Relaxed surfaces of VPt6Ni4Au3 (P4/mmm)

Miller indices refer to the conventional cell with roughly a = 2.7 Å, c = 26.4 Å. A slab's termination, or an adsorbate's site, needn't be the most stable one. Unless it was free, the lattice is the bulk crystal's, which may come from another functional.

A (001) slab with O added as an adsorbate (Au12Ni16OPt24V4, net moment 19.4 μB), relaxed in r2SCAN with the first 48 atoms held:
57
Lattice="5.4902 0 0 0 5.4902 0 0 0 38.9111" pbc="T T F"
Au 0 0 6.043
Au 2.745 0 6.043
Au 0 2.745 6.043
Au 2.745 2.745 6.043
Pt 1.373 1.373 8.203
Pt 4.118 1.373 8.203
Pt 1.373 4.118 8.203
Pt 4.118 4.118 8.203
Ni 0 0 9.92
Ni 2.745 0 9.92
Ni 0 2.745 9.92
Ni 2.745 2.745 9.92
Pt 1.373 1.373 11.665
Pt 4.118 1.373 11.665
Pt 1.373 4.118 11.665
Pt 4.118 4.118 11.665
Ni 0 0 13.406
Ni 2.745 0 13.406
Ni 0 2.745 13.406
Ni 2.745 2.745 13.406
Pt 1.373 1.373 15.254
Pt 4.118 1.373 15.254
Pt 1.373 4.118 15.254
Pt 4.118 4.118 15.254
V 0 0 17.074
V 2.745 0 17.074
V 0 2.745 17.074
V 2.745 2.745 17.074
Pt 1.373 1.373 18.893
Pt 4.118 1.373 18.893
Pt 1.373 4.118 18.893
Pt 4.118 4.118 18.893
Ni 0 0 20.741
Ni 2.745 0 20.741
Ni 0 2.745 20.741
Ni 2.745 2.745 20.741
Pt 1.373 1.373 22.483
Pt 4.118 1.373 22.483
Pt 1.373 4.118 22.483
Pt 4.118 4.118 22.483
Ni 0 0 24.228
Ni 2.745 0 24.228
Ni 0 2.745 24.228
Ni 2.745 2.745 24.228
Pt 1.373 1.373 25.943
Pt 4.118 1.373 25.943
Pt 1.373 4.118 25.943
Pt 4.118 4.118 25.943
Au 2.745 0 28.037
Au 0 2.745 28.037
Au 0 0 28.107
Au 2.745 2.745 28.318
Au 1.799 1.062 30.509
Au 4.428 1.799 30.509
Au 1.062 3.691 30.509
Au 3.691 4.428 30.509
O 0 0 31.303

A (001) slab with O added as an adsorbate (Au12Ni16OPt24V4, net moment 19.2 μB), relaxed in r2SCAN with the first 48 atoms held:
57
Lattice="5.4902 0 0 0 5.4902 0 0 0 38.9111" pbc="T T F"
Au 1.373 1.373 6.044
Au 4.118 1.373 6.044
Au 1.373 4.118 6.044
Au 4.118 4.118 6.044
Au 0 0 8.293
Au 2.745 0 8.293
Au 0 2.745 8.293
Au 2.745 2.745 8.293
Pt 1.373 1.373 10.468
Pt 4.118 1.373 10.468
Pt 1.373 4.118 10.468
Pt 4.118 4.118 10.468
Ni 0 0 12.184
Ni 2.745 0 12.184
Ni 0 2.745 12.184
Ni 2.745 2.745 12.184
Pt 1.373 1.373 13.929
Pt 4.118 1.373 13.929
Pt 1.373 4.118 13.929
Pt 4.118 4.118 13.929
Ni 0 0 15.67
Ni 2.745 0 15.67
Ni 0 2.745 15.67
Ni 2.745 2.745 15.67
Pt 1.373 1.373 17.518
Pt 4.118 1.373 17.518
Pt 1.373 4.118 17.518
Pt 4.118 4.118 17.518
V 0 0 19.338
V 2.745 0 19.338
V 0 2.745 19.338
V 2.745 2.745 19.338
Pt 1.373 1.373 21.157
Pt 4.118 1.373 21.157
Pt 1.373 4.118 21.157
Pt 4.118 4.118 21.157
Ni 0 0 23.005
Ni 2.745 0 23.005
Ni 0 2.745 23.005
Ni 2.745 2.745 23.005
Pt 1.373 1.373 24.746
Pt 4.118 1.373 24.746
Pt 1.373 4.118 24.746
Pt 4.118 4.118 24.746
Ni 0 0 26.492
Ni 2.745 0 26.492
Ni 0 2.745 26.492
Ni 2.745 2.745 26.492
Pt 1.372 1.372 28.136
Pt 4.117 1.372 28.174
Pt 1.374 4.118 28.174
Pt 4.119 4.117 28.393
Au 2.757 2.753 30.391
Au 5.483 2.752 30.39
Au 2.758 5.477 30.392
Au 5.483 5.478 30.392
O 1.378 1.366 31.524

A (001) slab with O2H added as an adsorbate (Au12HNi16O2Pt24V4, net moment 19.8 μB), relaxed in r2SCAN with the first 48 atoms held:
59
Lattice="5.4902 0 0 0 5.4902 0 0 0 38.9111" pbc="T T F"
Au 0 0 6.043
Au 2.745 0 6.043
Au 0 2.745 6.043
Au 2.745 2.745 6.043
Pt 1.373 1.373 8.203
Pt 4.118 1.373 8.203
Pt 1.373 4.118 8.203
Pt 4.118 4.118 8.203
Ni 0 0 9.92
Ni 2.745 0 9.92
Ni 0 2.745 9.92
Ni 2.745 2.745 9.92
Pt 1.373 1.373 11.665
Pt 4.118 1.373 11.665
Pt 1.373 4.118 11.665
Pt 4.118 4.118 11.665
Ni 0 0 13.406
Ni 2.745 0 13.406
Ni 0 2.745 13.406
Ni 2.745 2.745 13.406
Pt 1.373 1.373 15.254
Pt 4.118 1.373 15.254
Pt 1.373 4.118 15.254
Pt 4.118 4.118 15.254
V 0 0 17.074
V 2.745 0 17.074
V 0 2.745 17.074
V 2.745 2.745 17.074
Pt 1.373 1.373 18.893
Pt 4.118 1.373 18.893
Pt 1.373 4.118 18.893
Pt 4.118 4.118 18.893
Ni 0 0 20.741
Ni 2.745 0 20.741
Ni 0 2.745 20.741
Ni 2.745 2.745 20.741
Pt 1.373 1.373 22.483
Pt 4.118 1.373 22.483
Pt 1.373 4.118 22.483
Pt 4.118 4.118 22.483
Ni 0 0 24.228
Ni 2.745 0 24.228
Ni 0 2.745 24.228
Ni 2.745 2.745 24.228
Pt 1.373 1.373 25.943
Pt 4.118 1.373 25.943
Pt 1.373 4.118 25.943
Pt 4.118 4.118 25.943
Au 2.751 5.456 28.024
Au 0.023 2.809 28.08
Au 0.024 0.06 28.156
Au 2.764 2.702 28.222
Au 3.985 4.363 30.293
Au 2.108 1.205 30.471
Au 4.809 1.648 30.482
Au 1.22 3.859 30.461
O 1.486 5.423 32.201
O 0.258 0.506 32.72
H 5.27 5.204 33.01

A (001) slab with O2H added as an adsorbate (Au12HNi16O2Pt24V4, net moment 19.8 μB), relaxed in r2SCAN with the first 48 atoms held:
59
Lattice="5.4902 0 0 0 5.4902 0 0 0 38.9111" pbc="T T F"
Au 0 0 6.043
Au 2.745 0 6.043
Au 0 2.745 6.043
Au 2.745 2.745 6.043
Pt 1.373 1.373 8.203
Pt 4.118 1.373 8.203
Pt 1.373 4.118 8.203
Pt 4.118 4.118 8.203
Ni 0 0 9.92
Ni 2.745 0 9.92
Ni 0 2.745 9.92
Ni 2.745 2.745 9.92
Pt 1.373 1.373 11.665
Pt 4.118 1.373 11.665
Pt 1.373 4.118 11.665
Pt 4.118 4.118 11.665
Ni 0 0 13.406
Ni 2.745 0 13.406
Ni 0 2.745 13.406
Ni 2.745 2.745 13.406
Pt 1.373 1.373 15.254
Pt 4.118 1.373 15.254
Pt 1.373 4.118 15.254
Pt 4.118 4.118 15.254
V 0 0 17.074
V 2.745 0 17.074
V 0 2.745 17.074
V 2.745 2.745 17.074
Pt 1.373 1.373 18.893
Pt 4.118 1.373 18.893
Pt 1.373 4.118 18.893
Pt 4.118 4.118 18.893
Ni 0 0 20.741
Ni 2.745 0 20.741
Ni 0 2.745 20.741
Ni 2.745 2.745 20.741
Pt 1.373 1.373 22.483
Pt 4.118 1.373 22.483
Pt 1.373 4.118 22.483
Pt 4.118 4.118 22.483
Ni 0 0 24.228
Ni 2.745 0 24.228
Ni 0 2.745 24.228
Ni 2.745 2.745 24.228
Pt 1.373 1.373 25.943
Pt 4.118 1.373 25.943
Pt 1.373 4.118 25.943
Pt 4.118 4.118 25.943
Au 5.489 2.761 28.04
Au 2.756 5.47 28.056
Au 0.022 0.016 28.179
Au 2.753 2.708 28.212
Au 1.16 3.803 30.377
Au 3.913 4.337 30.352
Au 2.006 1.076 30.495
Au 4.697 1.627 30.475
O 0.878 0.959 32.35
O 0.71 5.058 32.708
H 1.497 4.903 33.251

A (001) slab with O2H added as an adsorbate (Au12HNi16O2Pt24V4, net moment 19.9 μB), relaxed in r2SCAN with the first 48 atoms held:
59
Lattice="5.4902 0 0 0 5.4902 0 0 0 38.9111" pbc="T T F"
Au 1.373 1.373 6.044
Au 4.118 1.373 6.044
Au 1.373 4.118 6.044
Au 4.118 4.118 6.044
Au 0 0 8.293
Au 2.745 0 8.293
Au 0 2.745 8.293
Au 2.745 2.745 8.293
Pt 1.373 1.373 10.468
Pt 4.118 1.373 10.468
Pt 1.373 4.118 10.468
Pt 4.118 4.118 10.468
Ni 0 0 12.184
Ni 2.745 0 12.184
Ni 0 2.745 12.184
Ni 2.745 2.745 12.184
Pt 1.373 1.373 13.929
Pt 4.118 1.373 13.929
Pt 1.373 4.118 13.929
Pt 4.118 4.118 13.929
Ni 0 0 15.67
Ni 2.745 0 15.67
Ni 0 2.745 15.67
Ni 2.745 2.745 15.67
Pt 1.373 1.373 17.518
Pt 4.118 1.373 17.518
Pt 1.373 4.118 17.518
Pt 4.118 4.118 17.518
V 0 0 19.338
V 2.745 0 19.338
V 0 2.745 19.338
V 2.745 2.745 19.338
Pt 1.373 1.373 21.157
Pt 4.118 1.373 21.157
Pt 1.373 4.118 21.157
Pt 4.118 4.118 21.157
Ni 0 0 23.005
Ni 2.745 0 23.005
Ni 0 2.745 23.005
Ni 2.745 2.745 23.005
Pt 1.373 1.373 24.746
Pt 4.118 1.373 24.746
Pt 1.373 4.118 24.746
Pt 4.118 4.118 24.746
Ni 0 0 26.492
Ni 2.745 0 26.492
Ni 0 2.745 26.492
Ni 2.745 2.745 26.492
Pt 1.355 1.372 28.222
Pt 4.129 1.376 28.217
Pt 1.372 4.118 28.173
Pt 4.123 4.12 28.17
Au 2.762 0 30.319
Au 2.733 2.744 30.31
Au 0.024 0.043 30.375
Au 5.48 2.724 30.383
O 0.011 4.136 32.148
O 4.219 4.253 32.801
H 4.15 3.39 33.235
